Relaxed structures: Na2GeBr2Cl2

A uniaxial stress strained Na2GeBr2Cl2 along [010]. Positive strain is tensile. Indices refer to the conventional cell of the ordered crystal (Cmmm). The atoms and the rest of the lattice relaxed, so that the only stress is the imposed one.

Na2GeBr2Cl2 (Cmmm), relaxed in r2SCAN (our DFT code):
{"group": "Cmmm", "cell": {"a": 7.914, "b": 11.893, "c": 3.983}, "sites": [["Br", "4g", 0.2482, 0, 0], ["Cl", "4j", 0, 0.2734, 0.5], ["Ge", "2c", 0, 0.5, 0.5], ["Na", "4e", 0.25, 0.25, 0]]}

Na2GeBr2Cl2 (Cmmm), relaxed in AM05 (VASP):
{"group": "Cmmm", "cell": {"a": 8.032, "b": 12.057, "c": 4.001}, "sites": [["Br", "4g", 0.2448, 0.5, 0], ["Cl", "4j", 0, 0.2777, 0.5], ["Ge", "2c", 0, 0.5, 0.5], ["Na", "4e", 0.25, 0.25, 0]]}

Na2GeBr2Cl2 (Cmmm), relaxed in rev-vdW-DF2 (CP2K):
{"group": "Cmmm", "cell": {"a": 7.889, "b": 11.856, "c": 3.982}, "sites": [["Br", "4g", 0.2426, 0, 0], ["Cl", "4j", 0, 0.2709, 0.5], ["Ge", "2c", 0, 0.5, 0.5], ["Na", "4e", 0.25, 0.25, 0]]}

Na2GeBr2Cl2 (Cmmm), +1% uniaxial strain along [010], relaxed in r2SCAN (our DFT code):
{"group": "Cmmm", "cell": {"a": 7.899, "b": 12.013, "c": 3.978}, "sites": [["Br", "4g", 0.2478, 0, 0], ["Cl", "4j", 0, 0.2751, 0.5], ["Ge", "2c", 0, 0.5, 0.5], ["Na", "4e", 0.25, 0.25, 0]]}

Na2GeBr2Cl2 (Cmmm), +1% uniaxial strain along [010], relaxed in PBEsol (our DFT code):
{"group": "Cmmm", "cell": {"a": 7.869, "b": 12.001, "c": 3.951}, "sites": [["Br", "4g", 0.2489, 0, 0], ["Cl", "4j", 0, 0.2771, 0.5], ["Ge", "2c", 0, 0.5, 0.5], ["Na", "4e", 0.25, 0.25, 0]]}

Na2GeBr2Cl2 (Cmmm), +1% uniaxial strain along [010], relaxed in rev-vdW-DF2 (CP2K):
{"group": "Cmmm", "cell": {"a": 7.876, "b": 11.975, "c": 3.977}, "sites": [["Br", "4g", 0.2422, 0, 0], ["Cl", "4j", 0, 0.2726, 0.5], ["Ge", "2c", 0, 0.5, 0.5], ["Na", "4e", 0.25, 0.25, 0]]}

Na2GeBr2Cl2 (Cmmm), +2% uniaxial strain along [010], relaxed in r2SCAN (our DFT code):
{"group": "Cmmm", "cell": {"a": 7.884, "b": 12.132, "c": 3.973}, "sites": [["Br", "4g", 0.2473, 0, 0], ["Cl", "4j", 0, 0.2767, 0.5], ["Ge", "2c", 0, 0.5, 0.5], ["Na", "4e", 0.25, 0.25, 0]]}

Na2GeBr2Cl2 (Cmmm), +2% uniaxial strain along [010], relaxed in PBEsol (our DFT code):
{"group": "Cmmm", "cell": {"a": 7.853, "b": 12.12, "c": 3.947}, "sites": [["Br", "4g", 0.2484, 0, 0], ["Cl", "4j", 0, 0.2788, 0.5], ["Ge", "2c", 0, 0.5, 0.5], ["Na", "4e", 0.25, 0.25, 0]]}

Na2GeBr2Cl2 (Cmmm), +2% uniaxial strain along [010], relaxed in rev-vdW-DF2 (CP2K):
{"group": "Cmmm", "cell": {"a": 7.865, "b": 12.094, "c": 3.973}, "sites": [["Br", "4g", 0.2419, 0, 0], ["Cl", "4j", 0, 0.2743, 0.5], ["Ge", "2c", 0, 0.5, 0.5], ["Na", "4e", 0.25, 0.25, 0]]}

Na2GeBr2Cl2 (Cmmm), +3% uniaxial strain along [010], relaxed in r2SCAN (our DFT code):
{"group": "Cmmm", "cell": {"a": 7.87, "b": 12.251, "c": 3.968}, "sites": [["Br", "4g", 0.2469, 0, 0], ["Cl", "4j", 0, 0.2783, 0.5], ["Ge", "2c", 0, 0.5, 0.5], ["Na", "4e", 0.25, 0.25, 0]]}

Na2GeBr2Cl2 (Cmmm), +3% uniaxial strain along [010], relaxed in PBEsol (our DFT code):
{"group": "Cmmm", "cell": {"a": 7.836, "b": 12.239, "c": 3.942}, "sites": [["Br", "4g", 0.2479, 0, 0], ["Cl", "4j", 0, 0.2804, 0.5], ["Ge", "2c", 0, 0.5, 0.5], ["Na", "4e", 0.25, 0.25, 0]]}

Na2GeBr2Cl2 (Cmmm), +3% uniaxial strain along [010], relaxed in AM05 (VASP):
{"group": "Cmmm", "cell": {"a": 7.973, "b": 12.418, "c": 3.986}, "sites": [["Br", "4g", 0.2466, 0.5, 0], ["Cl", "4j", 0, 0.2825, 0.5], ["Ge", "2c", 0, 0.5, 0.5], ["Na", "4e", 0.25, 0.25, 0]]}

Na2GeBr2Cl2 (Cmmm), +3% uniaxial strain along [010], relaxed in rev-vdW-DF2 (CP2K):
{"group": "Cmmm", "cell": {"a": 7.854, "b": 12.213, "c": 3.968}, "sites": [["Br", "4g", 0.2416, 0, 0], ["Cl", "4j", 0, 0.2759, 0.5], ["Ge", "2c", 0, 0.5, 0.5], ["Na", "4e", 0.25, 0.25, 0]]}

Na2GeBr2Cl2 (Cmmm), +3% uniaxial strain along [010], other dimensions held, relaxed in r2SCAN (our DFT code):
{"group": "Cmmm", "cell": {"a": 7.914, "b": 12.251, "c": 3.983}, "sites": [["Br", "4g", 0.2486, 0, 0], ["Cl", "4j", 0, 0.2783, 0.5], ["Ge", "2c", 0, 0.5, 0.5], ["Na", "4e", 0.25, 0.25, 0]]}

Na2GeBr2Cl2 (Cmmm), +3% uniaxial strain along [010], other dimensions held, relaxed in PBEsol (our DFT code):
{"group": "Cmmm", "cell": {"a": 7.886, "b": 12.239, "c": 3.956}, "sites": [["Br", "4g", 0.2498, 0, 0], ["Cl", "4j", 0, 0.2804, 0.5], ["Ge", "2c", 0, 0.5, 0.5], ["Na", "4e", 0.25, 0.25, 0]]}

Na2GeBr2Cl2 (Cmmm), +3% uniaxial strain along [010], other dimensions held, relaxed in rev-vdW-DF2 (CP2K):
{"group": "Cmmm", "cell": {"a": 7.888, "b": 12.213, "c": 3.982}, "sites": [["Br", "4g", 0.243, 0, 0], ["Cl", "4j", 0, 0.2759, 0.5], ["Ge", "2c", 0, 0.5, 0.5], ["Na", "4e", 0.25, 0.25, 0]]}
